Relaxed surfaces of EuMg2As2 (P-3m1)

Miller indices refer to the conventional cell with roughly a = 4.4 Å, c = 7.3 Å. A slab's termination, or an adsorbate's site, needn't be the most stable one. Unless it was free, the lattice is the bulk crystal's, which may come from another functional.

A (10-11) slab (8 As, 4 Eu and 8 Mg atoms, net moment 28 μB), relaxed in r2SCAN:
20
Lattice="4.3881 0 0 2.1941 8.1976 0 0 0 27.5675" pbc="T T F"
Mg 2.194 1.785 8.033
As 4.388 0.473 8.426
Eu 4.388 6.402 8.785
As 2.194 4.212 8.955
Mg 4.388 2.953 9.775
Mg 4.388 0.053 11.076
As 4.388 6.931 11.827
Eu 2.194 4.668 12.093
As 4.388 2.432 12.384
Mg 2.194 1.132 13.114
Mg 4.388 6.455 14.453
As 2.194 5.154 15.183
Eu 4.388 2.918 15.474
As 2.194 0.656 15.74
Mg 2.194 7.534 16.492
Mg 2.194 4.633 17.793
As 4.388 3.374 18.613
Eu 2.194 1.185 18.782
As 2.194 7.114 19.142
Mg 4.388 5.802 19.535

A (0001) slab (4 As, 2 Eu and 4 Mg atoms, net moment 14 μB), relaxed in r2SCAN:
10
Lattice="4.3881 0 0 -2.1941 3.8002 0 0 0 28.0812" pbc="T T F"
Mg 2.194 1.267 7.89
As 0 2.533 8.478
Eu 0 0 10.419
As 2.194 1.267 12.279
Mg 0 2.533 13.087
Mg 2.194 1.267 14.994
As 0 2.533 15.803
Eu 0 0 17.662
As 2.194 1.267 19.603
Mg 0 2.533 20.191

A (10-12) slab (16 As, 8 Eu and 16 Mg atoms, net moment 56 μB), relaxed in r2SCAN:
40
Lattice="8.7762 0 0 0 10.5131 0 0 0 25.9623" pbc="T T F"
Eu 0 0.383 7.855
As 2.132 2.338 8.158
As 6.645 2.338 8.158
Mg 4.388 3.516 8.22
Mg 0 3.798 8.205
As 4.388 5.59 9.845
As 0 5.704 9.928
Mg 2.174 4.175 10.226
Mg 6.602 4.175 10.226
Mg 2.295 0.973 10.455
Mg 6.481 0.973 10.455
Eu 2.245 7.739 10.457
Eu 6.531 7.739 10.457
As 0 9.979 10.687
As 4.388 9.951 10.9
As 2.2 2.796 12.504
As 6.577 2.796 12.504
Mg 0 1.334 12.708
Mg 4.388 1.303 12.833
Eu 0 5.035 13.001
Eu 4.388 5.001 12.961
Mg 0 8.733 13.13
Mg 4.388 8.703 13.254
As 2.189 7.241 13.459
As 6.588 7.241 13.459
As 0 0.085 15.062
As 4.388 0.058 15.275
Eu 2.143 2.298 15.506
Eu 6.633 2.298 15.506
Mg 2.093 9.064 15.508
Mg 6.683 9.064 15.508
Mg 2.214 5.861 15.736
Mg 6.562 5.861 15.736
As 4.388 4.333 16.034
As 0 4.447 16.117
Mg 0 6.521 17.742
Mg 4.388 6.239 17.758
As 2.256 7.699 17.804
As 6.52 7.699 17.804
Eu 4.388 9.653 18.107

A (20-21) slab (24 As, 12 Eu and 24 Mg atoms, net moment 84 μB), relaxed in r2SCAN:
60
Lattice="8.7762 0 0 2.1941 15.0158 0 0 0 26.4895" pbc="T T F"
Eu 2.199 14.642 7.868
Mg 4.362 10.285 8.122
Mg 8.801 10.288 8.097
As 4.334 12.822 8.503
As 8.829 12.829 8.475
As 6.585 9.116 8.74
As 2.189 9.05 8.796
Mg 6.59 11.923 9.436
Eu 4.396 6.994 9.607
Eu 8.766 7.014 9.631
Mg 2.183 11.744 9.605
Mg 2.242 2.385 9.903
Mg 6.53 2.375 9.921
As 2.196 4.931 10.293
As 6.577 4.921 10.3
As 8.781 1.184 10.504
As 4.378 1.199 10.651
Mg 8.78 3.903 11.346
Mg 4.381 3.883 11.409
Mg 6.583 9.334 11.399
Eu 4.414 14.011 11.378
Eu 8.749 14.011 11.374
Mg 2.191 9.281 11.475
As 6.587 11.926 12.174
As 2.186 11.904 12.254
As 4.403 8.172 12.429
As 8.76 8.206 12.485
Eu 2.195 6.063 13.246
Eu 6.582 6.068 13.243
Mg 4.399 10.791 13.195
Mg 8.763 10.816 13.227
Mg 4.377 1.339 13.295
Mg 8.79 1.315 13.262
As 8.793 3.925 14.005
As 4.373 3.959 14.06
As 6.59 0.227 14.236
As 2.189 0.205 14.315
Mg 6.585 2.85 15.014
Mg 2.193 2.797 15.09
Mg 4.395 8.248 15.08
Mg 8.772 8.227 15.144
Eu 2.222 13.135 15.116
Eu 6.556 13.136 15.111
As 4.398 10.932 15.839
As 8.771 10.947 15.985
As 2.199 7.209 16.19
As 6.58 7.199 16.197
Mg 6.534 9.746 16.586
Mg 2.246 9.756 16.568
Mg 6.593 0.386 16.885
Eu 4.38 5.137 16.883
Eu 8.787 5.117 16.859
Mg 2.187 0.207 17.053
As 2.191 3.015 17.75
As 6.587 3.081 17.693
As 2.141 14.318 18.014
As 6.636 14.324 17.987
Mg 4.415 1.845 18.367
Mg 8.751 1.842 18.392
Eu 8.771 12.504 18.621
